Relaxed structures: Mo0.75W0.25Te2 on SnS2

In the stack, the two sheets are strained by up to about 3% to share a cell.

The stack (Mo21S54Sn27Te56W7), relaxed in r2SCAN+rVV10:
165
Lattice="18.8727 0 0 -9.4363 16.3442 0 0 0 24.1806" pbc="T T F"
S 2.096 0 6.991
S 8.387 0 6.992
S 14.681 -0.001 6.992
S -1.048 1.815 6.991
S 5.242 1.816 6.992
S 11.534 1.817 6.993
S 2.096 3.63 6.992
S 8.387 3.633 6.993
S 14.679 3.631 6.992
S -1.048 5.448 6.991
S 5.243 5.447 6.992
S 11.532 5.448 6.993
S -4.194 7.264 6.992
S 2.096 7.264 6.992
S 8.389 7.264 6.992
S -1.048 9.081 6.991
S 5.243 9.081 6.991
S 11.532 9.081 6.993
S -4.194 10.898 6.992
S 2.096 10.897 6.991
S 8.389 10.897 6.992
S -7.34 12.714 6.992
S -1.049 12.711 6.991
S 5.243 12.712 6.991
S -4.195 14.528 6.991
S 2.097 14.527 6.992
S 8.389 14.528 6.991
Sn 0 0 8.465
Sn 6.29 0 8.466
Sn 12.583 0 8.466
Sn 3.145 1.816 8.465
Sn 9.436 1.817 8.467
Sn 15.727 1.816 8.466
Sn -0.001 3.631 8.465
Sn 6.29 3.632 8.467
Sn 12.582 3.632 8.468
Sn -3.146 5.447 8.466
Sn 3.144 5.447 8.464
Sn 9.436 5.448 8.468
Sn -0.001 7.264 8.463
Sn 6.292 7.263 8.465
Sn 12.581 7.264 8.467
Sn -3.145 9.081 8.464
Sn 3.145 9.08 8.463
Sn 9.437 9.081 8.467
Sn -6.291 10.898 8.465
Sn 0 10.897 8.463
Sn 6.292 10.896 8.465
Sn -3.146 12.714 8.465
Sn 3.146 12.712 8.464
Sn 9.437 12.712 8.466
Sn -6.291 14.529 8.466
Sn 0 14.528 8.465
Sn 6.292 14.528 8.465
S 4.194 -0.001 9.945
S 10.479 0 9.944
S 16.775 0.002 9.945
S 1.053 1.816 9.944
S 7.339 1.816 9.946
S 13.629 1.815 9.945
S -2.093 3.63 9.943
S 4.198 3.634 9.943
S 10.484 3.633 9.948
S 1.056 5.447 9.938
S 13.632 5.445 9.945
S 7.342 5.452 9.946
S -2.095 7.259 9.939
S 4.198 7.269 9.938
S 10.485 7.263 9.947
S 1.049 9.08 9.935
S 7.339 9.085 9.943
S 13.63 9.074 9.943
S -2.1 10.89 9.939
S 4.192 10.901 9.938
S 10.484 10.897 9.945
S -5.246 12.708 9.944
S 1.042 12.712 9.939
S 7.337 12.717 9.944
S -8.388 14.528 9.946
S -2.101 14.526 9.943
S 4.189 14.533 9.941
Te 5.703 0.948 13.592
Te 15.138 0.949 13.592
Te -0.367 2.116 13.591
Te 9.073 2.115 13.592
Te 3.002 3.282 13.595
Te 12.443 3.284 13.591
Te 6.374 4.447 13.591
Te 15.809 4.453 13.595
Te 0.306 5.619 13.6
Te 9.745 5.617 13.591
Te 3.676 6.781 13.601
Te 13.114 6.788 13.591
Te 7.049 7.948 13.595
Te -2.389 7.958 13.6
Te 0.983 9.121 13.603
Te 10.419 9.119 13.592
Te -5.081 10.291 13.595
Te 4.355 10.284 13.601
Te -1.71 11.458 13.601
Te 7.725 11.451 13.592
Te 1.663 12.622 13.601
Te 11.095 12.623 13.592
Te -4.406 13.793 13.592
Te 5.031 13.787 13.596
Te -1.034 14.96 13.596
Te 8.399 14.956 13.592
Te -7.106 16.125 13.592
Te 2.336 16.125 13.592
Mo 0.308 0.173 15.382
Mo 9.751 0.17 15.383
W 3.681 1.337 15.382
Mo 13.115 1.335 15.382
Mo 7.049 2.508 15.382
Mo 16.49 2.505 15.383
Mo 0.98 3.669 15.384
W 10.422 3.672 15.382
Mo 4.357 4.838 15.384
Mo 13.789 4.844 15.383
W -1.712 6.008 15.385
Mo 7.721 6.003 15.383
Mo 1.656 7.178 15.387
Mo 11.098 7.174 15.382
Mo -4.411 8.341 15.384
W 5.029 8.34 15.385
Mo -1.035 9.51 15.387
Mo 8.397 9.512 15.383
Mo 2.33 10.674 15.387
W 11.77 10.677 15.382
Mo -3.735 11.849 15.384
Mo 5.707 11.843 15.384
W -0.362 13.013 15.385
Mo 9.07 13.009 15.382
Mo -6.426 14.179 15.382
Mo 3.006 14.183 15.385
Mo -3.062 15.345 15.383
W 6.378 15.346 15.382
Te 5.703 0.948 17.17
Te 15.138 0.949 17.17
Te -0.364 2.116 17.173
Te 9.072 2.115 17.17
Te 3.006 3.284 17.171
Te 12.443 3.283 17.17
Te 6.376 4.451 17.173
Te 15.812 4.45 17.17
Te 0.311 5.618 17.171
Te 9.746 5.619 17.17
Te 3.68 6.785 17.171
Te 13.116 6.786 17.173
Te -2.386 7.954 17.171
Te 7.051 7.953 17.171
Te 0.984 9.121 17.174
Te 10.42 9.12 17.17
Te -5.081 10.288 17.171
Te 4.354 10.289 17.171
Te -1.712 11.455 17.171
Te 7.724 11.455 17.173
Te 1.659 12.623 17.171
Te 11.094 12.624 17.17
Te -4.408 13.79 17.173
Te 5.028 13.79 17.171
Te -1.038 14.959 17.171
Te 8.399 14.958 17.17
Te -7.105 16.125 17.17
Te 2.332 16.125 17.173
